Relaxed surfaces of MgHgSn2P4 (I-4)

Miller indices refer to the conventional cell with roughly a = 5.9 Å, c = 11.7 Å. A slab's termination, or an adsorbate's site, needn't be the most stable one. Unless it was free, the lattice is the bulk crystal's, which may come from another functional.

A (110) slab (5 Hg, 5 Mg, 20 P and 10 Sn atoms), relaxed in r2SCAN+rVV10 with the first 16 atoms held:
40
Lattice="7.1003 0 0 -2.2214 6.7439 0 0 0 33.0815" pbc="T T F"
Mg 0 0 13.407
P 0.07 2.524 13.379
Sn 2.439 3.372 13.407
P 2.504 5.888 13.436
Sn 3.55 0 15.488
P 3.575 2.515 15.484
Hg -1.111 3.372 15.488
P -1.052 5.933 15.493
P 2.509 5.895 17.541
Sn 0 0 17.569
P 0.064 2.516 17.598
Mg 2.439 3.372 17.569
P -1.086 5.887 19.645
Hg 3.55 0 19.65
P 3.609 2.561 19.655
Sn -1.111 3.372 19.65
P 3.399 2.551 6.816
P -1.179 6.007 7.079
Sn 3.257 0.29 7.639
Hg 5.534 3.521 7.627
Mg 2.463 3.316 9.088
Sn 7.063 0.014 9.223
P 0.069 2.526 9.295
P 2.492 5.846 9.252
P 3.592 2.589 11.294
Sn -1.111 3.381 11.344
P -1.121 5.893 11.317
Hg 3.493 0.027 11.379
P 0.067 2.535 21.726
Sn 2.442 3.392 21.718
Mg 4.867 6.734 21.723
P 2.47 5.912 21.778
Sn 3.492 0.015 23.847
P 3.583 2.533 23.791
P -1.091 5.858 23.845
Hg -1.015 3.252 23.983
Sn 6.802 0.372 25.473
Mg 2.113 3.566 25.544
P 2.373 6.073 25.995
P -0.083 2.625 26.315
